Relaxed structures from a DFT study of Al(N(CH3)2)(C2H5)2 adsorbed on Al-terminated Al3Ti(110)

They can include metastable forms and reference structures, such as a clean host or a free molecule. Learned potentials proposed many of the starting structures, and made any amorphous part.

A slab (Al67C6H16NTi18), relaxed in rev-vdW-DF2 with the first 48 atoms held:
108
Lattice="10.842 0 0 -2.7105 12.9145 0 0 0 27.5" pbc="T T F"
Al 1.355 2.152 6
Al 4.066 2.152 6
Al 6.776 2.152 6
Al 9.487 2.152 6
Al -1.355 6.457 6
Al 1.355 6.457 6
Al 4.066 6.457 6
Al 6.776 6.457 6
Al -1.355 10.762 6
Al 1.355 10.762 6
Al 4.066 10.762 6
Al 6.776 10.762 6
Al 0 0 7.355
Ti 2.711 0 7.355
Al 5.421 0 7.355
Ti 8.132 0 7.355
Ti 0 4.305 7.355
Al 2.71 4.305 7.355
Ti 5.421 4.305 7.355
Al 8.132 4.305 7.355
Al 0 8.61 7.355
Ti 2.711 8.61 7.355
Al 5.421 8.61 7.355
Ti 8.131 8.61 7.355
Al 1.355 2.152 8.71
Al 4.066 2.152 8.71
Al 6.776 2.152 8.71
Al 9.487 2.152 8.71
Al -1.355 6.457 8.71
Al 1.355 6.457 8.71
Al 4.066 6.457 8.71
Al 6.776 6.457 8.71
Al -1.355 10.762 8.71
Al 1.355 10.762 8.71
Al 4.066 10.762 8.71
Al 6.776 10.762 8.71
Ti 0 0 10.066
Al 2.711 0 10.066
Ti 5.421 0 10.066
Al 8.132 0 10.066
Al 0 4.305 10.066
Ti 2.71 4.305 10.066
Al 5.421 4.305 10.066
Ti 8.132 4.305 10.066
Ti 0 8.61 10.066
Al 2.711 8.61 10.066
Ti 5.421 8.61 10.066
Al 8.131 8.61 10.066
Al 6.774 2.15 11.347
Al 1.355 2.162 11.426
Al 4.065 2.15 11.361
Al 9.486 2.164 11.437
Al -1.354 6.457 11.395
Al 1.353 6.455 11.398
Al 4.065 6.461 11.407
Al 6.778 6.459 11.408
Al -1.356 10.765 11.41
Al 1.351 10.753 11.41
Al 4.069 10.756 11.41
Al 6.776 10.767 11.41
Ti 2.721 0.004 12.771
Ti 8.123 0.008 12.765
Ti -0.006 4.296 12.831
Ti 5.418 4.304 12.755
Ti 2.711 8.603 12.789
Ti 8.13 8.615 12.79
Al 2.72 4.283 12.921
Al 8.116 4.279 12.944
Al 2.713 12.863 12.937
Al 0.003 0.093 13.033
Al -0.001 8.602 12.975
Al 5.421 8.617 12.969
Al 6.732 2.133 13.945
Al 4.112 2.124 13.966
Al 1.362 6.428 14.029
Al 9.465 6.442 14.024
Al 4.067 6.455 14.055
Al 6.767 6.457 14.06
Al -1.355 10.782 14.059
Al 1.35 10.762 14.069
Al 4.072 10.765 14.068
Al 6.777 10.787 14.057
Al 9.395 2.144 14.226
Al 1.449 2.176 14.181
Al -0.123 3.862 15.711
N 1.407 2.625 16.128
H 2.68 4.332 16.06
H 9.073 1.186 16.41
H 6.939 2.317 16.43
C 9.135 2.291 16.392
H 7.654 3.933 16.506
H 0.155 7.062 16.531
H 0.496 0.744 16.552
H 3.477 2.841 16.632
C 2.531 3.418 16.658
C 7.792 2.891 16.837
H 2.225 0.846 16.947
C 1.274 1.409 16.953
H 9.872 2.479 17.194
C -0.406 5.074 17.281
H 9.356 5.304 17.343
H 1.48 6.21 17.343
C 0.391 6.379 17.369
H 2.339 3.708 17.707
H 7.679 2.87 17.933
H 1.027 1.657 18.002
H -0.192 4.452 18.173
H 0.172 6.941 18.292

A slab (Al67C6H16NTi18), relaxed in rev-vdW-DF2 with the first 48 atoms held:
108
Lattice="10.842 0 0 -2.7105 12.9145 0 0 0 27.5" pbc="T T F"
Al 1.355 2.152 6
Al 4.066 2.152 6
Al 6.776 2.152 6
Al 9.487 2.152 6
Al -1.355 6.457 6
Al 1.355 6.457 6
Al 4.066 6.457 6
Al 6.776 6.457 6
Al -1.355 10.762 6
Al 1.355 10.762 6
Al 4.066 10.762 6
Al 6.776 10.762 6
Al 0 0 7.355
Ti 2.711 0 7.355
Al 5.421 0 7.355
Ti 8.132 0 7.355
Ti 0 4.305 7.355
Al 2.71 4.305 7.355
Ti 5.421 4.305 7.355
Al 8.132 4.305 7.355
Al 0 8.61 7.355
Ti 2.711 8.61 7.355
Al 5.421 8.61 7.355
Ti 8.131 8.61 7.355
Al 1.355 2.152 8.71
Al 4.066 2.152 8.71
Al 6.776 2.152 8.71
Al 9.487 2.152 8.71
Al -1.355 6.457 8.71
Al 1.355 6.457 8.71
Al 4.066 6.457 8.71
Al 6.776 6.457 8.71
Al -1.355 10.762 8.71
Al 1.355 10.762 8.71
Al 4.066 10.762 8.71
Al 6.776 10.762 8.71
Ti 0 0 10.066
Al 2.711 0 10.066
Ti 5.421 0 10.066
Al 8.132 0 10.066
Al 0 4.305 10.066
Ti 2.71 4.305 10.066
Al 5.421 4.305 10.066
Ti 8.132 4.305 10.066
Ti 0 8.61 10.066
Al 2.711 8.61 10.066
Ti 5.421 8.61 10.066
Al 8.131 8.61 10.066
Al 1.356 2.15 11.386
Al 4.067 2.162 11.387
Al 6.773 2.158 11.445
Al 9.486 2.151 11.368
Al 1.353 6.462 11.406
Al 4.065 6.457 11.399
Al 6.775 6.454 11.399
Al 9.483 6.457 11.411
Al -1.35 10.758 11.409
Al 1.358 10.765 11.409
Al 4.068 10.764 11.41
Al 6.777 10.758 11.41
Ti 2.716 0.007 12.776
Ti 8.147 0.005 12.774
Ti -0.004 4.306 12.764
Ti 5.405 4.294 12.82
Ti 2.711 8.615 12.785
Ti 8.134 8.605 12.785
Al 2.688 4.316 12.936
Al -2.697 12.883 12.942
Al 5.437 0.052 13
Al 8.127 4.272 12.972
Al 0.002 8.614 12.965
Al 5.423 8.609 12.975
Al 1.346 2.144 14.015
Al 9.535 2.126 13.982
Al 4.021 2.178 14.024
Al 4.058 6.447 14.038
Al 6.781 6.443 14.037
Al -1.354 6.455 14.061
Al 1.351 6.463 14.062
Al -1.346 10.763 14.067
Al 1.363 10.771 14.059
Al 4.074 10.779 14.061
Al 6.778 10.766 14.065
Al 6.834 2.15 14.228
Al 5.245 3.695 16.053
N 6.747 2.393 16.207
H 1.974 3.986 16.163
H 8.236 3.909 16.325
H 5.51 0.676 16.456
H 3.301 1.84 16.625
H 8.827 2.259 16.683
H 6.639 5.798 16.707
H 7.245 0.393 16.756
C 7.972 2.955 16.804
H 4.92 6.145 16.768
C 6.421 1.118 16.884
C 3.656 2.827 16.97
C 2.468 3.784 17.13
C 5.671 5.381 17.052
H 2.779 4.762 17.531
H 1.693 3.384 17.808
H 7.836 3.128 17.886
H 6.258 1.278 17.965
H 4.108 2.622 17.963
C 5.684 5.231 18.583
H 6.442 4.507 18.921
H 4.712 4.878 18.962
H 5.902 6.184 19.091

A slab (Al67C6H16NTi18), relaxed in rev-vdW-DF2 with the first 48 atoms held:
108
Lattice="10.842 0 0 -2.7105 12.9145 0 0 0 27.5" pbc="T T F"
Al 1.355 2.152 6
Al 4.066 2.152 6
Al 6.776 2.152 6
Al 9.487 2.152 6
Al -1.355 6.457 6
Al 1.355 6.457 6
Al 4.066 6.457 6
Al 6.776 6.457 6
Al -1.355 10.762 6
Al 1.355 10.762 6
Al 4.066 10.762 6
Al 6.776 10.762 6
Al 0 0 7.355
Ti 2.711 0 7.355
Al 5.421 0 7.355
Ti 8.132 0 7.355
Ti 0 4.305 7.355
Al 2.71 4.305 7.355
Ti 5.421 4.305 7.355
Al 8.132 4.305 7.355
Al 0 8.61 7.355
Ti 2.711 8.61 7.355
Al 5.421 8.61 7.355
Ti 8.131 8.61 7.355
Al 1.355 2.152 8.71
Al 4.066 2.152 8.71
Al 6.776 2.152 8.71
Al 9.487 2.152 8.71
Al -1.355 6.457 8.71
Al 1.355 6.457 8.71
Al 4.066 6.457 8.71
Al 6.776 6.457 8.71
Al -1.355 10.762 8.71
Al 1.355 10.762 8.71
Al 4.066 10.762 8.71
Al 6.776 10.762 8.71
Ti 0 0 10.066
Al 2.711 0 10.066
Ti 5.421 0 10.066
Al 8.132 0 10.066
Al 0 4.305 10.066
Ti 2.71 4.305 10.066
Al 5.421 4.305 10.066
Ti 8.132 4.305 10.066
Ti 0 8.61 10.066
Al 2.711 8.61 10.066
Ti 5.421 8.61 10.066
Al 8.131 8.61 10.066
Al 4.064 2.15 11.395
Al 1.355 2.152 11.399
Al 6.772 2.151 11.41
Al 9.484 2.158 11.404
Al -1.352 6.46 11.409
Al 1.357 6.46 11.411
Al 4.067 6.453 11.411
Al 6.781 6.453 11.41
Al -1.354 10.771 11.387
Al 1.352 10.768 11.447
Al 4.066 10.761 11.368
Al 6.778 10.759 11.393
Ti 8.129 0 12.764
Ti 0 4.309 12.783
Ti 5.423 4.298 12.787
Ti 2.727 8.615 12.774
Ti 8.139 8.616 12.779
Ti -0.016 12.908 12.821
Al 10.818 0.011 12.927
Al 5.436 8.58 12.945
Al 2.71 4.3 12.978
Al 8.133 4.31 12.964
Al 0.017 8.661 12.998
Al 2.707 12.879 12.973
Al 1.344 2.137 14.038
Al 4.072 2.128 14.032
Al 4.117 10.735 13.983
Al -1.39 10.803 14.016
Al 6.776 10.757 14.028
Al 6.779 2.149 14.058
Al 9.483 2.159 14.057
Al -1.345 6.465 14.059
Al 1.364 6.473 14.063
Al 4.067 6.46 14.066
Al 6.784 6.457 14.068
Al 1.407 10.76 14.234
Al -0.074 12.442 16.081
H 7.451 12.735 16.079
N 1.309 10.989 16.207
H -0.075 9.377 16.394
H 2.946 12.341 16.38
H 2.069 2.744 16.487
H 4.346 1.45 16.592
H 3.347 10.633 16.736
H 1.617 8.952 16.759
H -2.001 10.706 16.776
C 2.57 11.417 16.842
C 0.852 9.743 16.861
C 3.414 1.095 17.077
C -1.7 11.733 17.05
C 7.9 12.631 17.082
H 0.001 0.735 17.428
C 2.515 2.294 17.397
H 7.111 12.235 17.744
H 3.062 3.108 17.899
H 0.659 9.91 17.935
H 2.425 11.6 17.921
H 3.76 0.654 18.034
H 1.675 2.01 18.048
H -1.289 11.634 18.078

A slab (Al67C6H16NTi18), relaxed in rev-vdW-DF2 with the first 48 atoms held:
108
Lattice="10.842 0 0 -2.7105 12.9145 0 0 0 27.5" pbc="T T F"
Al 1.355 2.152 6
Al 4.066 2.152 6
Al 6.776 2.152 6
Al 9.487 2.152 6
Al -1.355 6.457 6
Al 1.355 6.457 6
Al 4.066 6.457 6
Al 6.776 6.457 6
Al -1.355 10.762 6
Al 1.355 10.762 6
Al 4.066 10.762 6
Al 6.776 10.762 6
Al 0 0 7.355
Ti 2.711 0 7.355
Al 5.421 0 7.355
Ti 8.132 0 7.355
Ti 0 4.305 7.355
Al 2.71 4.305 7.355
Ti 5.421 4.305 7.355
Al 8.132 4.305 7.355
Al 0 8.61 7.355
Ti 2.711 8.61 7.355
Al 5.421 8.61 7.355
Ti 8.131 8.61 7.355
Al 1.355 2.152 8.71
Al 4.066 2.152 8.71
Al 6.776 2.152 8.71
Al 9.487 2.152 8.71
Al -1.355 6.457 8.71
Al 1.355 6.457 8.71
Al 4.066 6.457 8.71
Al 6.776 6.457 8.71
Al -1.355 10.762 8.71
Al 1.355 10.762 8.71
Al 4.066 10.762 8.71
Al 6.776 10.762 8.71
Ti 0 0 10.066
Al 2.711 0 10.066
Ti 5.421 0 10.066
Al 8.132 0 10.066
Al 0 4.305 10.066
Ti 2.71 4.305 10.066
Al 5.421 4.305 10.066
Ti 8.132 4.305 10.066
Ti 0 8.61 10.066
Al 2.711 8.61 10.066
Ti 5.421 8.61 10.066
Al 8.131 8.61 10.066
Al 1.355 2.15 11.351
Al 4.065 2.164 11.431
Al 6.776 2.162 11.426
Al 9.486 2.15 11.36
Al -1.356 6.461 11.408
Al 1.356 6.46 11.407
Al 4.067 6.456 11.397
Al 6.775 6.455 11.403
Al -1.352 10.755 11.41
Al 1.355 10.767 11.41
Al 4.065 10.765 11.41
Al 6.773 10.754 11.409
Ti 2.704 0.009 12.77
Ti 8.143 0.004 12.769
Ti -0.002 4.305 12.754
Ti 5.416 4.29 12.824
Ti 2.71 8.614 12.789
Ti 8.133 8.604 12.789
Al 2.697 4.286 12.945
Al 8.139 4.285 12.929
Al 8.134 12.863 12.935
Al 5.425 0.088 13.033
Al 0.001 8.615 12.969
Al 5.421 8.605 12.977
Al 1.315 2.131 13.949
Al 9.534 2.124 13.963
Al 4.055 6.443 14.032
Al 6.782 6.431 14.038
Al -1.354 6.454 14.058
Al 1.35 6.457 14.06
Al -1.348 10.764 14.068
Al 1.357 10.783 14.058
Al 4.067 10.781 14.058
Al 6.771 10.764 14.068
Al 3.974 2.153 14.207
Al 6.868 2.168 14.178
Al 5.291 3.795 15.746
N 6.829 2.573 16.139
H 8.125 4.263 16.086
H 1.561 2.766 16.306
H 3.548 1.287 16.382
C 3.725 2.378 16.44
H 5.879 0.705 16.535
H 8.912 2.745 16.601
C 7.975 3.337 16.663
H 2.497 4.183 16.77
H 7.623 0.744 16.874
C 6.689 1.334 16.931
C 2.442 3.09 16.89
H 4.336 5.88 16.925
H 6.081 5.827 17.016
C 5.178 5.2 17.159
H 4.454 2.431 17.272
H 7.816 3.603 17.724
H 2.207 2.875 17.946
H 6.484 1.555 17.994
C 5.089 4.747 18.623
H 4.153 4.205 18.827
H 5.917 4.074 18.898
H 5.124 5.598 19.324

A slab (Al67C6H16NTi18), relaxed in rev-vdW-DF2 with the first 48 atoms held:
108
Lattice="10.842 0 0 -2.7105 12.9145 0 0 0 27.5" pbc="T T F"
Al 1.355 2.152 6
Al 4.066 2.152 6
Al 6.776 2.152 6
Al 9.487 2.152 6
Al -1.355 6.457 6
Al 1.355 6.457 6
Al 4.066 6.457 6
Al 6.776 6.457 6
Al -1.355 10.762 6
Al 1.355 10.762 6
Al 4.066 10.762 6
Al 6.776 10.762 6
Al 0 0 7.355
Ti 2.711 0 7.355
Al 5.421 0 7.355
Ti 8.132 0 7.355
Ti 0 4.305 7.355
Al 2.71 4.305 7.355
Ti 5.421 4.305 7.355
Al 8.132 4.305 7.355
Al 0 8.61 7.355
Ti 2.711 8.61 7.355
Al 5.421 8.61 7.355
Ti 8.131 8.61 7.355
Al 1.355 2.152 8.71
Al 4.066 2.152 8.71
Al 6.776 2.152 8.71
Al 9.487 2.152 8.71
Al -1.355 6.457 8.71
Al 1.355 6.457 8.71
Al 4.066 6.457 8.71
Al 6.776 6.457 8.71
Al -1.355 10.762 8.71
Al 1.355 10.762 8.71
Al 4.066 10.762 8.71
Al 6.776 10.762 8.71
Ti 0 0 10.066
Al 2.711 0 10.066
Ti 5.421 0 10.066
Al 8.132 0 10.066
Al 0 4.305 10.066
Ti 2.71 4.305 10.066
Al 5.421 4.305 10.066
Ti 8.132 4.305 10.066
Ti 0 8.61 10.066
Al 2.711 8.61 10.066
Ti 5.421 8.61 10.066
Al 8.131 8.61 10.066
Al 6.768 2.146 11.404
Al 1.344 2.156 11.448
Al 4.057 2.151 11.379
Al 9.481 2.155 11.374
Al -1.356 6.458 11.364
Al 4.067 6.458 11.363
Al 6.776 6.46 11.404
Al -1.349 10.758 11.411
Al 1.362 10.76 11.409
Al 4.073 10.759 11.407
Al 6.787 10.767 11.408
Al 1.35 6.459 11.498
Ti 2.722 0.002 12.794
Ti -0.045 4.304 12.786
Ti 5.411 4.301 12.767
Ti 2.734 8.607 12.761
Ti 8.136 8.609 12.78
Ti 5.423 12.909 12.774
Al 8.088 4.302 12.904
Al 0.018 0.036 12.995
Al 2.688 4.315 12.971
Al 0.019 8.56 12.977
Al 5.433 8.625 12.957
Al 2.72 12.887 12.957
Al 4.098 2.124 14.002
Al 9.418 2.121 13.967
Al 9.443 6.441 13.975
Al 4.093 6.46 13.98
Al 6.761 2.15 14.059
Al 6.768 6.452 14.053
Al 1.362 10.737 14.064
Al -1.344 10.768 14.062
Al 4.07 10.752 14.063
Al 6.789 10.76 14.062
Al 1.404 2.184 14.22
Al 1.364 6.465 14.382
Al -0.216 4.113 15.504
N 1.164 2.79 16.126
H 2.791 4.159 16.151
C 1.361 6.777 16.408
H 3.006 8.22 16.487
H 10.533 1.308 16.564
H 8.374 4.421 16.634
H 0.559 7.525 16.563
C 2.373 3.346 16.764
H 3.151 2.568 16.879
H 9.385 5.824 16.914
H 3.496 6.562 16.873
H 1.365 0.839 16.972
C 0.649 1.682 16.964
C 9.39 4.718 16.958
H 1.036 5.894 16.987
C 2.679 7.296 16.991
H 2.138 3.744 17.768
H 0.488 2.014 18.002
H 2.599 7.515 18.071
C 9.62 4.278 18.411
H 9.472 3.195 18.534
H -0.202 4.512 18.759
H 8.924 4.778 19.105
